Relaxed structures from a DFT study of La in place of Hf at the 180° domain wall on (010) in polar orthorhombic (Pca21) Hf0.5Zr0.5O2

They can include metastable forms and reference structures, such as a clean host or a free molecule. Learned potentials proposed many of the starting structures, and made any amorphous part.

The defect with the wall at one place (Hf35LaO144Zr36, charge -1), relaxed in r2SCAN+rVV10:
216
Lattice="5.1317 5.1459 0 -5.1317 5.1459 0 -0.1267 0.0529 44.6386" pbc="T T T"
O 1.245 3.732 0.02
O -1.302 3.999 0.026
O 3.829 3.999 0.026
O -3.917 6.207 0.025
O 1.215 6.207 0.025
O 1.245 8.878 0.02
Hf 0 2.514 1.18
Zr -2.53 5.236 1.199
Zr 2.602 5.236 1.199
Hf -0.001 7.66 1.18
O 1.753 1.906 2.195
O -0.809 5.949 2.232
O 4.322 5.949 2.232
O 1.753 7.052 2.195
O -0.905 3.407 2.744
O -0.905 8.553 2.744
O -3.471 4.447 2.79
O 1.661 4.447 2.79
Zr -2.625 2.741 3.81
Zr 2.507 2.741 3.81
Hf -0.061 5.035 3.827
Hf -0.061 10.181 3.827
O -1.314 1.419 4.8
O -3.897 6.361 4.796
O 1.234 6.361 4.796
O -1.314 6.565 4.8
O 1.24 3.792 5.163
O -1.307 3.987 5.161
O 3.825 3.987 5.161
O 1.24 8.938 5.163
Hf -0.05 2.458 6.124
Zr -2.614 5.318 6.134
Zr 2.518 5.318 6.134
Hf -0.05 7.604 6.124
O 1.709 1.888 7.146
O 1.709 7.034 7.146
O -0.853 5.95 7.186
O 4.278 5.951 7.186
O -0.773 3.364 7.745
O -0.773 8.51 7.745
O -3.347 4.472 7.774
O 1.784 4.472 7.773
Zr -2.531 2.699 8.751
Zr 2.6 2.699 8.751
Hf 0.019 5.068 8.767
Hf 0.019 10.214 8.767
O -3.79 6.29 9.846
O 1.342 6.29 9.845
O -1.209 1.48 9.859
O -1.209 6.626 9.859
O 1.242 3.659 10.008
O -1.309 4.103 10.017
O 3.823 4.103 10.017
O 1.243 8.805 10.008
Hf -0.071 2.59 11.181
Zr -2.643 5.184 11.177
Zr 2.489 5.184 11.177
Hf -0.071 7.736 11.18
O 1.218 1.548 12.409
O -1.359 3.613 12.408
O -3.944 4.156 12.402
O 1.188 4.156 12.402
O -1.334 6.221 12.417
O 3.797 6.221 12.417
O 1.218 6.694 12.408
O -1.36 8.758 12.408
Hf -0.058 0.043 13.669
Hf -0.058 5.189 13.669
Zr -2.617 7.721 13.67
Zr 2.515 7.72 13.67
O 1.176 3.67 14.801
O -1.375 4.102 14.811
O 3.757 4.103 14.81
O 1.176 8.816 14.801
O -1.443 1.468 14.975
O -4.024 6.296 14.965
O 1.107 6.295 14.964
O -1.442 6.614 14.974
Hf -0.139 2.704 16.075
Zr -2.719 5.063 16.091
Zr 2.413 5.063 16.091
Hf -0.139 7.85 16.074
O -1.926 3.28 17.034
O -1.927 8.426 17.032
O 0.632 4.42 17.063
O 0.629 9.568 17.06
O 0.745 1.825 17.646
O 0.748 6.969 17.644
O -1.814 5.874 17.682
O 3.319 5.874 17.684
Hf -0.039 0.174 18.721
Hf -0.04 5.32 18.721
Zr -2.607 7.585 18.712
Zr 2.527 7.581 18.712
O 1.216 3.798 19.634
O -1.333 3.956 19.626
O 3.795 3.957 19.621
O 1.217 8.941 19.623
O -1.32 1.368 20.048
O -3.902 6.386 20.039
O 1.23 6.38 20.038
O -1.32 6.516 20.041
Hf -0.048 2.755 20.999
Zr -2.62 5 21.007
Zr 2.52 5.002 21.013
Hf -0.049 7.905 20.996
O -1.932 3.224 21.906
O -4.528 4.504 21.914
O 0.635 4.479 21.948
O -1.929 8.368 21.907
O 0.674 7.038 22.64
O 0.648 1.905 22.665
O -1.879 5.811 22.676
O 3.238 5.792 22.705
Hf 0.002 0.175 23.675
Hf -0.009 5.348 23.652
Zr -2.579 7.568 23.652
Zr 2.575 7.559 23.654
O -3.842 3.821 24.431
O -1.271 3.914 24.514
O 1.274 3.839 24.551
O -1.286 9.058 24.556
O -3.841 6.403 24.967
O 1.262 6.432 24.99
O -1.283 6.512 24.983
O -1.277 1.325 25.052
Hf -0.009 2.784 25.916
Zr -2.518 4.978 25.924
Zr 2.498 4.996 25.943
Hf -0.004 7.915 25.906
O -4.312 4.446 26.681
O 0.531 4.593 26.807
O -1.857 3.217 26.893
O -1.787 8.511 26.961
O 0.785 2.06 27.545
O -1.949 5.831 27.661
O 2.814 5.843 27.698
O 0.494 7.189 27.713
La -0.114 0.12 28.511
Hf -0.054 5.36 28.604
Zr -2.607 7.583 28.647
Zr 2.457 7.62 28.639
O 1.172 3.862 29.525
O -1.345 3.971 29.552
O 3.677 3.858 29.709
O 1.256 8.89 29.72
O 1.155 6.39 30.01
O -1.335 6.481 30.009
O -1.448 1.444 30.06
O -3.868 6.511 30.09
Hf -0.082 2.782 30.901
Zr -2.64 5.022 30.932
Zr 2.449 5.025 30.937
Hf -0.101 7.89 30.962
O -1.926 3.289 31.932
O 0.596 4.493 31.917
O 0.583 9.651 31.929
O -1.948 8.411 31.973
O 0.547 1.946 32.664
O -1.968 5.828 32.675
O 3.141 5.823 32.678
O 0.595 7.064 32.658
Hf -0.114 0.206 33.583
Hf -0.105 5.343 33.594
Zr -2.683 7.585 33.595
Zr 2.476 7.595 33.579
O 1.17 3.838 34.545
O 1.176 8.979 34.538
O -1.372 3.958 34.552
O 3.757 3.959 34.556
O -1.395 1.391 34.982
O -3.981 6.395 34.984
O 1.157 6.401 34.978
O -1.389 6.528 34.98
Hf -0.105 2.772 35.867
Zr -2.673 5.016 35.872
Zr 2.461 5.021 35.871
Hf -0.102 7.92 35.86
O -1.966 3.26 36.853
O 0.59 4.479 36.879
O -1.967 8.405 36.852
O 0.592 9.624 36.879
O 0.556 1.922 37.58
O -1.998 5.821 37.604
O 3.137 5.821 37.604
O 0.557 7.068 37.578
Hf -0.13 0.194 38.525
Hf -0.131 5.341 38.524
Zr -2.697 7.592 38.515
Zr 2.433 7.592 38.516
O 1.148 3.817 39.501
O -1.4 3.966 39.497
O 3.732 3.966 39.498
O 1.148 8.963 39.502
O -1.412 1.414 39.893
O -3.994 6.366 39.888
O 1.138 6.366 39.887
O -1.412 6.56 39.893
Hf -0.106 2.754 40.809
Zr -2.672 5.032 40.826
Zr 2.459 5.032 40.826
Hf -0.106 7.899 40.81
O -1.792 3.363 41.903
O -1.792 8.509 41.903
O -4.357 4.34 41.953
O 0.774 4.34 41.953
O 0.595 1.819 42.428
O 0.595 6.965 42.428
O -1.968 5.887 42.469
O 3.163 5.887 42.469
Zr 2.303 2.556 43.424
Zr 2.303 7.702 43.424
Hf -0.221 5.259 43.451
Hf 4.911 5.259 43.45
O -1.462 1.579 44.633
O -1.462 6.725 44.633

The defect with the wall at one place (Hf35LaO144Zr36, charge -1), relaxed in r2SCAN+rVV10:
216
Lattice="5.1317 5.1459 0 -5.1317 5.1459 0 -0.1267 0.0529 44.6386" pbc="T T T"
O 1.244 6.205 -0.003
Hf 0 2.532 1.174
Zr -2.523 5.225 1.202
Zr 2.609 5.225 1.202
Hf -0.001 7.677 1.174
O -0.823 0.829 2.199
O 1.74 1.894 2.156
O -0.827 5.977 2.202
O 1.739 7.039 2.159
O -1.021 3.454 2.661
O -3.586 4.417 2.713
O 1.546 4.415 2.71
O -1.018 8.6 2.663
Zr -2.699 2.759 3.797
Zr 2.435 2.755 3.797
Hf -0.132 5.033 3.814
Hf 4.999 5.034 3.814
O 1.173 1.228 4.725
O -1.381 1.423 4.73
O 1.17 6.375 4.73
O -1.38 6.566 4.741
O 1.16 3.823 5.123
O -1.391 3.974 5.12
O 3.742 3.968 5.121
O 1.159 8.972 5.131
Hf -0.113 2.445 6.095
Zr -2.681 5.343 6.111
Zr 2.459 5.345 6.106
Hf -0.113 7.595 6.098
O 1.759 1.975 7.008
O 4.359 5.846 7.015
O -0.804 5.872 7.05
O 1.762 7.12 7.007
O -0.85 3.314 7.732
O 1.704 4.532 7.768
O -3.412 4.551 7.797
O -0.824 8.448 7.756
Zr 2.413 2.779 8.749
Hf -0.158 5 8.749
Zr -2.742 2.788 8.75
Hf 4.963 5.028 8.773
O 3.676 6.528 9.53
O 1.105 6.432 9.613
O -1.44 6.51 9.65
O 1.119 1.288 9.655
O 1.117 3.835 10.079
O -1.428 3.917 10.087
O 3.675 3.945 10.063
O 1.112 9.022 10.149
Hf -0.161 2.433 11.004
Zr -2.664 5.352 11.04
Zr 2.352 5.37 11.022
Hf -0.157 7.564 11.014
O 4.144 5.905 11.782
O -0.699 5.756 11.905
O 1.689 7.129 11.992
O 1.62 1.835 12.06
O -0.952 8.29 12.641
O -0.66 3.16 12.811
O -2.981 4.504 12.794
O 1.781 4.516 12.758
La -0.05 10.23 13.608
Zr -2.622 2.727 13.737
Zr 2.442 2.765 13.745
Hf -0.111 4.989 13.702
O -1.336 6.488 14.624
O 1.181 6.377 14.651
O -1.42 1.459 14.82
O -3.841 6.49 14.811
O 1.17 3.866 15.106
O -1.32 3.961 15.107
O 3.703 3.84 15.186
O 1.284 8.903 15.157
Zr -2.614 5.323 16.037
Zr 2.475 5.327 16.031
Hf -0.084 7.568 15.999
Hf -0.065 2.46 16.062
O -0.772 5.864 17.023
O 4.371 5.852 17.037
O 1.75 7.055 17.038
O 1.771 1.931 17.081
O -0.762 3.292 17.751
O -3.308 4.522 17.772
O 1.8 4.517 17.768
O -0.714 8.41 17.757
Zr -2.631 2.75 18.676
Zr 2.529 2.76 18.691
Hf -0.051 5.013 18.691
Hf -0.041 10.149 18.68
O -1.332 1.382 19.656
O -3.914 6.38 19.674
O 1.216 6.381 19.669
O -1.326 6.523 19.663
O 1.236 3.802 20.069
O -1.31 3.971 20.067
O 3.827 3.976 20.072
O 1.242 8.939 20.072
Hf -0.065 2.443 20.968
Zr -2.627 5.318 20.983
Zr 2.506 5.323 20.983
Hf -0.062 7.591 20.976
O 1.696 1.882 22.027
O 1.695 7.027 22.027
O -0.868 5.952 22.066
O 4.263 5.953 22.065
O -0.743 3.348 22.634
O -0.743 8.494 22.637
O -3.321 4.479 22.665
O 1.814 4.48 22.665
Zr -2.52 2.701 23.6
Hf 0.03 5.06 23.616
Zr -2.522 7.846 23.6
Hf 0.029 10.208 23.617
O -1.227 1.47 24.742
O -3.809 6.297 24.73
O 1.323 6.297 24.73
O -1.227 6.615 24.742
O 1.268 3.66 24.891
O -1.283 4.098 24.899
O 3.849 4.099 24.901
O 1.268 8.806 24.892
Hf -0.058 2.58 26.022
Zr -2.63 5.191 26.021
Zr 2.501 5.191 26.021
Hf -0.059 7.725 26.021
O 1.198 1.543 27.29
O -1.301 3.61 27.3
O -3.886 4.156 27.295
O 1.246 4.156 27.294
O -1.357 6.222 27.301
O 3.775 6.222 27.3
O 1.198 6.689 27.289
O -1.301 8.756 27.301
Zr -2.622 2.589 28.513
Hf -5.19 5.176 28.509
Hf -0.058 5.176 28.509
Zr -2.622 7.735 28.513
O 1.168 3.671 29.681
O -1.385 4.115 29.688
O 3.747 4.115 29.688
O 1.168 8.817 29.681
O -1.501 1.481 29.868
O -4.081 6.298 29.85
O 1.051 6.298 29.85
O -1.501 6.627 29.868
Hf -0.176 2.715 30.923
Zr -2.754 5.07 30.936
Zr 2.378 5.07 30.936
Hf -0.176 7.861 30.923
O -1.965 3.289 31.914
O 0.59 4.434 31.94
O -1.965 8.435 31.914
O 0.59 9.579 31.94
O 0.654 1.849 32.538
O 0.654 6.995 32.538
O -1.908 5.871 32.576
O 3.224 5.871 32.576
Hf -0.12 0.182 33.572
Hf -0.12 5.328 33.572
Zr -2.687 7.598 33.561
Zr 2.444 7.598 33.561
O 1.14 3.808 34.514
O -1.41 3.968 34.512
O 3.722 3.968 34.512
O 1.14 8.954 34.515
O -1.413 1.388 34.923
O -3.997 6.39 34.92
O 1.135 6.39 34.92
O -1.413 6.534 34.923
Hf -0.135 2.766 35.853
Zr -2.702 5.017 35.86
Zr 2.43 5.017 35.86
Hf -0.135 7.912 35.853
O -1.999 3.253 36.809
O 0.556 4.484 36.834
O -1.999 8.399 36.809
O 0.556 9.63 36.834
O 0.551 1.911 37.532
O 0.551 7.057 37.532
O -2.004 5.827 37.557
O 3.128 5.827 37.557
Hf -0.144 0.192 38.511
Hf -0.144 5.338 38.511
Zr -2.711 7.592 38.505
Zr 2.42 7.592 38.505
O -1.426 3.965 39.448
O 3.706 3.965 39.448
O 1.122 3.815 39.45
O 1.122 8.961 39.451
O -4.004 6.376 39.849
O 1.128 6.377 39.849
O -1.422 1.402 39.852
O -1.421 6.548 39.852
Hf -0.132 2.756 40.792
Zr -2.698 5.03 40.81
Zr 2.434 5.03 40.81
Hf -0.132 7.902 40.793
O -1.882 3.318 41.82
O -1.881 8.464 41.82
O -4.449 4.393 41.864
O 0.682 4.394 41.863
O 0.574 1.852 42.41
O -1.988 5.862 42.445
O 3.143 5.862 42.446
O 0.574 6.998 42.41
Zr 2.316 2.543 43.427
Hf -0.213 5.273 43.444
Hf 4.918 5.273 43.444
Zr 2.316 7.689 43.427
O -1.432 1.576 44.602
O 1.085 3.785 44.591
O 3.67 4.05 44.601
O -1.462 4.051 44.601
O -4.014 6.258 44.634
O -1.431 6.721 44.603
O 1.085 8.931 44.593

The defect with the wall at one place (Hf35LaO144Zr36, charge -1), relaxed in r2SCAN+rVV10:
216
Lattice="5.1317 5.1459 0 -5.1317 5.1459 0 -0.1267 0.0529 44.6386" pbc="T T T"
O -1.185 1.348 0.218
O -3.767 6.372 0.215
O 1.365 6.372 0.215
O -1.185 6.494 0.218
Hf 0.092 2.744 1.144
Hf 0.092 7.89 1.144
Zr -2.474 4.983 1.153
Zr 2.658 4.983 1.153
O -1.787 3.216 2.084
O -4.365 4.468 2.109
O 0.766 4.468 2.109
O -1.787 8.362 2.084
O 0.775 1.892 2.829
O 0.775 7.038 2.828
O -1.78 5.794 2.854
O 3.352 5.794 2.854
Hf 0.099 0.173 3.815
Hf 0.098 5.319 3.815
Zr -2.468 7.559 3.809
Zr 2.664 7.559 3.809
O -3.766 3.803 4.723
O 1.366 3.803 4.723
O -1.184 3.927 4.72
O -1.184 9.073 4.719
O -1.175 1.352 5.159
O -3.758 6.378 5.156
O 1.374 6.378 5.156
O -1.175 6.498 5.158
Hf 0.098 2.749 6.094
Zr -2.468 4.988 6.104
Zr 2.664 4.987 6.104
Hf 0.098 7.895 6.094
O -1.781 3.22 7.024
O -4.361 4.476 7.048
O 0.774 4.474 7.05
O -1.781 8.365 7.022
O 0.786 1.896 7.77
O -1.767 5.801 7.794
O 3.367 5.801 7.794
O 0.788 7.041 7.768
Hf 0.112 0.178 8.766
Hf 0.112 5.324 8.766
Zr -2.455 7.566 8.761
Zr 2.678 7.562 8.761
O -3.753 3.807 9.657
O 1.378 3.809 9.668
O -1.172 3.931 9.66
O -1.175 9.078 9.655
O -1.16 1.353 10.105
O -3.742 6.387 10.097
O 1.391 6.381 10.095
O -1.161 6.5 10.099
Hf 0.111 2.753 11.044
Hf 0.111 7.904 11.041
Zr -2.46 4.99 11.054
Zr 2.68 4.992 11.06
O -1.778 3.218 11.956
O -4.374 4.5 11.964
O 0.788 4.476 11.998
O -1.774 8.362 11.957
O 0.79 1.903 12.719
O -1.739 5.806 12.732
O 0.815 7.036 12.696
O 3.379 5.787 12.76
Zr -2.416 2.412 13.71
Hf -4.988 5.318 13.731
Hf 0.133 5.345 13.707
Zr -2.438 7.567 13.708
O -3.703 3.818 14.497
O 1.413 3.836 14.616
O -1.133 3.915 14.58
O -1.147 9.058 14.622
O -3.702 6.4 15.026
O -1.144 6.511 15.042
O -1.138 1.328 15.109
O 1.401 6.428 15.05
Hf 0.129 2.784 15.986
Zr -2.381 4.978 15.993
Zr 2.638 4.996 16.011
Hf 0.133 7.914 15.976
O -4.172 4.443 16.756
O 0.679 4.589 16.885
O -1.713 3.224 16.97
O -1.647 8.514 17.038
O 0.924 2.053 17.614
O -1.809 5.836 17.732
O 2.963 5.854 17.761
O 0.635 7.185 17.785
La 0.018 0.115 18.59
Hf 0.076 5.358 18.683
Zr -2.477 7.585 18.727
Zr 2.589 7.622 18.718
O 1.299 3.86 19.613
O -1.218 3.974 19.64
O -3.747 3.741 19.811
O -1.328 9.007 19.799
O -1.321 1.445 20.143
O 1.283 6.387 20.09
O -1.207 6.484 20.09
O -3.74 6.509 20.173
Hf 0.045 2.782 20.992
Zr -2.514 5.023 21.026
Zr 2.576 5.027 21.03
Hf 0.026 7.89 21.054
O -1.795 3.293 22.031
O -4.418 4.503 22.03
O 0.726 4.492 22.015
O -1.818 8.415 22.071
O 0.677 1.943 22.757
O -1.84 5.835 22.769
O 3.268 5.829 22.773
O 0.724 7.061 22.751
Hf 0.006 0.208 23.683
Hf 0.015 5.344 23.694
Zr -2.564 7.591 23.695
Zr 2.595 7.6 23.679
O -3.839 3.835 24.647
O 1.287 3.84 24.654
O -1.257 3.965 24.659
O -1.259 9.112 24.664
O -1.28 1.395 25.086
O -3.865 6.4 25.089
O 1.272 6.406 25.083
O -1.274 6.532 25.084
Hf 0.009 2.778 25.98
Zr -2.559 5.021 25.985
Zr 2.575 5.026 25.984
Hf 0.011 7.926 25.973
O -1.865 3.26 26.961
O -4.44 4.492 26.987
O 0.689 4.494 26.987
O -1.867 8.404 26.959
O 0.668 1.933 27.703
O -1.886 5.824 27.727
O 3.248 5.825 27.727
O 0.669 7.079 27.7
Hf -0.009 0.208 28.65
Hf -0.01 5.355 28.648
Zr -2.576 7.595 28.639
Zr 2.555 7.595 28.64
O -3.865 3.839 29.599
O 1.267 3.839 29.599
O -1.283 3.96 29.595
O -1.283 9.106 29.595
O -1.296 1.39 30.033
O -3.878 6.409 30.031
O 1.253 6.41 30.03
O -1.296 6.536 30.033
Hf -0.012 2.783 30.93
Zr -2.577 5.024 30.936
Zr 2.554 5.024 30.937
Hf -0.012 7.928 30.931
O -1.888 3.261 31.901
O -4.467 4.502 31.927
O 0.664 4.502 31.927
O -1.888 8.407 31.901
O 0.651 1.937 32.645
O 0.652 7.082 32.645
O -1.903 5.829 32.67
O 3.228 5.829 32.67
Hf -0.026 0.213 33.601
Hf -0.026 5.358 33.602
Zr -2.592 7.598 33.593
Zr 2.54 7.598 33.593
O -3.882 3.844 34.54
O 1.249 3.844 34.54
O -1.301 3.964 34.537
O -1.301 9.11 34.537
O -1.308 1.393 34.975
O -3.89 6.415 34.972
O 1.241 6.415 34.972
O -1.308 6.539 34.975
Hf -0.027 2.787 35.882
Zr -2.593 5.028 35.889
Zr 2.539 5.028 35.889
Hf -0.027 7.933 35.881
O -1.904 3.264 36.842
O -1.904 8.41 36.842
O -4.483 4.508 36.867
O 0.648 4.508 36.867
O 0.643 1.94 37.587
O -1.912 5.835 37.612
O 3.22 5.835 37.612
O 0.643 7.085 37.587
Zr -2.6 7.603 38.545
Zr 2.532 7.603 38.545
Hf -0.034 0.217 38.553
Hf -0.034 5.363 38.553
O -3.893 3.848 39.481
O 1.239 3.848 39.481
O -1.311 3.969 39.478
O -1.311 9.115 39.478
O -1.313 1.397 39.916
O -3.895 6.42 39.914
O 1.236 6.42 39.914
O -1.313 6.543 39.916
Hf -0.034 2.792 40.832
Zr -2.6 5.032 40.84
Zr 2.531 5.032 40.84
Hf -0.034 7.938 40.832
O -1.913 3.266 41.782
O -4.491 4.515 41.807
O 0.64 4.515 41.807
O -1.913 8.412 41.782
O 0.642 1.942 42.527
O 0.642 7.088 42.527
O -1.913 5.84 42.552
O 3.219 5.841 42.552
Hf -0.035 0.222 43.503
Hf -0.035 5.368 43.503
Zr -2.601 7.607 43.497
Zr 2.531 7.607 43.497
O -3.896 3.851 44.421
O 1.236 3.851 44.421
O -1.315 3.974 44.418
O -1.315 9.12 44.418

The defect with the wall at one place (Hf35LaO144Zr36, charge -1), relaxed in r2SCAN+rVV10:
216
Lattice="5.1317 5.1459 0 -5.1317 5.1459 0 -0.1267 0.0529 44.6386" pbc="T T T"
O -3.828 6.207 0
O 1.304 6.207 0
Hf 0.071 2.526 1.17
Zr -2.451 5.232 1.196
Zr 2.681 5.232 1.197
Hf 0.071 7.671 1.17
O -0.741 0.82 2.202
O 1.825 1.911 2.159
O -0.741 5.966 2.202
O 1.824 7.056 2.159
O -0.899 3.442 2.685
O -3.466 4.436 2.735
O 1.666 4.436 2.735
O -0.899 8.588 2.685
Zr -2.592 2.758 3.798
Zr 2.54 2.758 3.798
Hf -0.027 5.039 3.817
Hf -0.027 10.185 3.817
O -1.272 1.428 4.747
O -3.854 6.378 4.741
O 1.278 6.378 4.742
O -1.271 6.573 4.747
O 1.27 3.825 5.134
O -1.278 3.978 5.131
O 3.853 3.978 5.131
O 1.27 8.97 5.135
Hf -0.001 2.455 6.104
Zr -2.566 5.346 6.112
Zr 2.566 5.346 6.112
Hf -0.001 7.601 6.104
O 1.859 1.969 7.036
O 1.857 7.113 7.039
O -0.696 0.733 7.061
O -0.698 5.88 7.064
O -0.716 3.32 7.753
O -3.295 4.532 7.778
O 1.837 4.531 7.778
O -0.717 8.465 7.751
Zr -2.578 2.775 8.757
Zr 2.554 2.774 8.756
Hf -0.011 5.031 8.764
Hf -0.013 10.177 8.763
O -1.273 1.411 9.67
O -3.855 6.405 9.67
O 1.28 6.4 9.678
O -1.268 6.555 9.677
O 1.262 3.829 10.084
O -1.289 3.986 10.079
O 3.841 3.983 10.074
O 1.259 8.973 10.083
Hf -0.02 2.468 11.049
Hf -0.019 7.611 11.049
Zr -2.583 5.346 11.06
Zr 2.553 5.338 11.062
O -0.767 0.781 12.027
O 1.783 1.942 12.013
O 1.775 7.07 12.031
O -0.783 5.94 12.067
O -0.753 8.512 12.649
O -0.746 3.375 12.658
O -3.305 4.5 12.677
O 1.811 4.512 12.697
Zr -2.53 2.721 13.693
Zr 2.615 2.718 13.693
Hf 0.029 5.069 13.704
Hf 0.027 10.226 13.696
O -1.126 1.501 14.679
O -3.719 6.298 14.705
O 1.375 6.318 14.784
O -1.159 6.622 14.765
O 1.213 3.679 14.91
O 3.789 4.115 14.91
O 1.181 8.829 14.872
O -1.328 4.088 14.957
Hf -0.085 2.62 16.117
Zr -2.614 5.235 16.102
Zr 2.475 5.158 16.118
Hf -0.029 7.721 16.132
O 3.642 6.418 17.205
O 1.261 1.572 17.255
O -3.709 3.975 17.265
O -1.352 8.754 17.293
O -1.178 3.691 17.448
O 1.276 4.137 17.364
O -1.377 6.244 17.371
O 1.11 6.638 17.438
La -0.054 0.07 18.614
Zr -2.595 2.609 18.584
Hf -0.053 5.194 18.63
Zr -2.611 7.73 18.646
O 1.119 3.727 19.744
O 3.633 3.95 19.846
O -1.38 4.074 19.817
O -1.372 6.554 19.92
O 1.256 8.771 19.852
O -1.48 1.48 20.02
O 1.115 6.293 19.998
O -3.876 6.471 20.109
Hf -0.138 2.725 21.046
Hf -0.138 7.821 21.039
Zr -2.697 5.046 21.062
Zr 2.389 5.045 21.055
O 0.58 9.607 22.03
O -1.928 3.277 22.082
O 0.616 4.433 22.075
O -1.928 8.393 22.084
O 0.607 1.88 22.744
O -1.899 5.845 22.734
O 3.203 5.829 22.739
O 0.654 7.002 22.702
Hf -0.108 0.168 23.687
Hf -0.1 5.319 23.708
Zr -2.678 7.581 23.696
Zr 2.474 7.574 23.693
O 1.17 8.948 24.645
O 1.17 3.806 24.667
O -1.375 3.949 24.668
O 3.751 3.949 24.669
O -1.395 1.367 25.081
O -3.982 6.368 25.086
O 1.151 6.378 25.08
O -1.395 6.516 25.078
Hf -0.108 2.748 25.981
Zr -2.676 5 25.987
Zr 2.457 5.001 25.99
Hf -0.108 7.901 25.977
O -1.982 3.231 26.952
O 0.575 4.468 26.982
O -1.979 8.38 26.956
O 0.576 9.614 26.979
O 0.564 1.908 27.697
O -1.99 5.798 27.719
O 3.144 5.798 27.723
O 0.565 7.054 27.693
Hf -0.108 0.184 28.644
Hf -0.109 5.331 28.643
Zr -2.675 7.568 28.635
Zr 2.456 7.568 28.635
O 1.171 3.816 29.581
O -1.379 3.933 29.577
O 3.753 3.933 29.578
O 1.171 8.962 29.581
O -1.389 1.363 30.021
O -3.972 6.385 30.018
O 1.16 6.386 30.017
O -1.389 6.509 30.02
Hf -0.105 2.758 30.913
Zr -2.67 4.998 30.92
Zr 2.461 4.998 30.92
Hf -0.105 7.904 30.913
O -1.983 3.234 31.875
O 0.569 4.48 31.899
O -1.983 8.38 31.875
O 0.57 9.625 31.9
O 0.563 1.915 32.623
O -1.992 5.8 32.648
O 3.14 5.8 32.648
O 0.563 7.061 32.623
Hf -0.106 0.189 33.577
Hf -0.106 5.335 33.577
Zr -2.671 7.571 33.569
Zr 2.46 7.571 33.569
O 1.173 3.82 34.505
O -1.378 3.937 34.502
O 3.754 3.937 34.502
O 1.172 8.966 34.505
O -1.382 1.368 34.943
O -3.965 6.389 34.94
O 1.167 6.389 34.94
O -1.382 6.514 34.943
Hf -0.099 2.761 35.846
Hf -0.099 7.907 35.846
Zr -2.665 5.003 35.855
Zr 2.467 5.003 35.855
O -1.966 3.243 36.807
O 0.587 4.478 36.831
O -1.966 8.389 36.807
O 0.587 9.624 36.831
O 0.578 1.912 37.54
O 0.578 7.058 37.54
O -1.977 5.811 37.565
O 3.154 5.811 37.565
Hf -0.104 0.187 38.508
Hf -0.104 5.332 38.508
Zr -2.671 7.582 38.502
Zr 2.461 7.582 38.502
O 1.17 3.811 39.452
O -1.379 3.956 39.451
O 3.753 3.956 39.451
O 1.17 8.957 39.452
O -1.377 1.397 39.855
O -3.96 6.368 39.851
O 1.172 6.368 39.851
O -1.377 6.543 39.855
Hf -0.08 2.749 40.79
Zr -2.647 5.025 40.808
Zr 2.485 5.025 40.808
Hf -0.08 7.895 40.79
O -1.82 3.317 41.826
O -1.82 8.463 41.826
O -4.389 4.382 41.87
O 0.742 4.383 41.87
O 0.635 1.847 42.41
O -1.929 5.855 42.448
O 3.203 5.855 42.448
O 0.635 6.992 42.411
Hf -0.153 0.124 43.443
Hf -0.153 5.27 43.443
Zr -2.757 7.687 43.424
Zr 2.375 7.687 43.424
O -1.37 1.574 44.603
O 1.158 3.789 44.599
O -1.388 4.046 44.613
O 3.743 4.046 44.613
O -1.37 6.72 44.603
O 1.158 8.935 44.599
